Relaxed structures: GaAs0.3125Sb0.6875/Al0.875Ga0.125As0.4375Sb0.5625 on In0.25Ga0.75As(001)

Each layer is strained to the substrate's lattice, and an alloy is one quasirandom cell.

Bulk Al0.875Ga0.125As0.4375Sb0.5625, strained in its (001) plane (14 Al, 7 As, 2 Ga and 9 Sb atoms), relaxed in r2SCAN+rVV10:
32
Lattice="8.1459 0 0 0 8.1459 0 0 0 12.2109" pbc="T T T"
Al 0.027 3.951 0.663
Al 0.114 0.114 0.766
Al 4.059 4.077 0.785
Al 3.944 0.007 0.888
Sb 6.141 0.035 2.338
Sb 6.155 4.037 2.346
As 1.987 0.05 2.354
Sb 2.001 4.047 2.353
Al 1.928 6.219 3.797
Al 2.03 1.95 3.911
Al 6.241 6.115 3.935
Al 6.107 2.029 4.042
As 0.05 2.024 5.372
As 4.015 2.017 5.374
As 0.068 6.124 5.38
Sb 4.032 6.121 5.369
Al 0.102 0.005 6.78
Al 0.112 4.068 6.767
Ga 3.977 0.096 6.893
Al 3.948 3.955 6.874
As 1.995 0.031 8.333
Sb 6.14 0.042 8.328
As 1.993 4.036 8.34
Sb 6.136 4.027 8.335
Ga 2.024 6.111 9.702
Al 1.939 2.031 9.796
Al 6.099 6.123 9.884
Al 6.232 2.017 10.016
As 0.08 2.004 11.41
Sb 4.021 2.012 11.416
Sb 0.051 6.132 11.415
Sb 4.003 6.141 11.413

A superlattice of the two layers (22 Al, 20 As, 26 Ga and 28 Sb atoms), relaxed in r2SCAN:
96
Lattice="8.1459 0 0 0 8.1459 0 0 0 36.766" pbc="T T T"
Ga 0.027 4.094 0.646
Ga 4.05 3.979 0.748
Ga 0.064 8.126 0.815
Ga 3.989 0.064 0.919
Sb 2.002 4.073 2.318
Sb 6.146 4.083 2.285
As 1.992 8.134 2.354
Sb 6.135 8.145 2.408
Ga 1.928 1.951 3.815
Ga 6.239 2.085 3.93
Ga 2.028 6.18 3.874
Ga 6.108 6.071 3.983
Sb 4.048 2.05 5.338
As 4.035 6.092 5.349
As 0.048 2.05 5.383
As 0.029 6.099 5.351
Ga 0.008 8.139 6.738
Ga 0.089 4.086 6.823
Ga 4.072 8.052 6.8
Ga 3.971 4.158 6.883
As 2.019 4.095 8.362
Sb 6.115 4.091 8.394
Sb 2.026 8.135 8.373
Sb 6.126 8.13 8.366
Ga 2.036 2.145 9.861
Ga 2.024 6.011 9.882
Ga 6.104 2.016 9.979
Ga 6.119 6.133 10.002
Sb 0.035 2.039 11.543
Sb 4.031 2.04 11.548
Sb 0.039 6.106 11.541
Sb 4.034 6.108 11.545
Ga 8.125 4.087 13.134
Ga 4.093 4.076 13.153
Ga 0.125 8.129 13.165
Ga 3.945 8.144 13.187
Sb 2.025 4.091 14.709
As 2.021 8.122 14.718
Sb 6.122 8.127 14.655
Sb 6.122 4.097 14.776
Ga 1.977 1.946 16.174
Ga 6.203 1.988 16.281
Ga 2.028 6.192 16.271
Ga 6.112 6.168 16.374
As 0.05 1.987 17.7
As 4.039 6.179 17.747
Sb 4.056 1.998 17.754
As 0.03 6.159 17.751
Al 0.02 4.052 19.055
Al 0.083 0.022 19.203
Al 4.069 4.199 19.181
Al 3.973 8.052 19.338
As 1.986 0.01 20.773
Sb 6.144 0.002 20.813
Sb 2.003 4.075 20.751
Sb 6.156 4.069 20.763
Al 2.032 1.95 22.303
Al 1.928 6.21 22.256
Al 6.252 6.099 22.415
Al 6.105 2.043 22.455
As 0.054 2.029 23.791
As 4.01 2.021 23.797
Sb 4.033 6.114 23.831
As 0.078 6.12 23.852
Al 0.102 0.018 25.23
Al 0.112 4.057 25.224
Ga 3.977 0.102 25.339
Al 3.947 3.945 25.326
As 1.996 0.037 26.792
Sb 6.141 0.05 26.79
As 1.994 4.029 26.798
Sb 6.135 4.023 26.798
Ga 2.021 6.107 28.165
Al 1.945 2.034 28.264
Al 6.097 6.124 28.351
Al 6.235 2.02 28.491
As 0.088 2.01 29.886
Sb 4.022 2.022 29.895
Sb 0.051 6.123 29.891
Sb 3.998 6.134 29.89
Al 0.124 0.114 31.448
Al 0.029 3.946 31.373
Al 4.055 4.076 31.497
Al 3.927 0.01 31.569
Sb 6.136 0.041 32.991
As 1.985 0.058 33.06
Sb 1.998 4.037 33.084
Sb 6.154 4.024 33.065
Al 1.926 6.229 34.51
Al 6.243 6.143 34.604
Al 2.028 1.937 34.662
Al 6.103 1.989 34.747
As 0.022 1.983 36.109
As 4.037 1.967 36.118
As 0.044 6.165 36.066
Sb 4.053 6.152 36.061
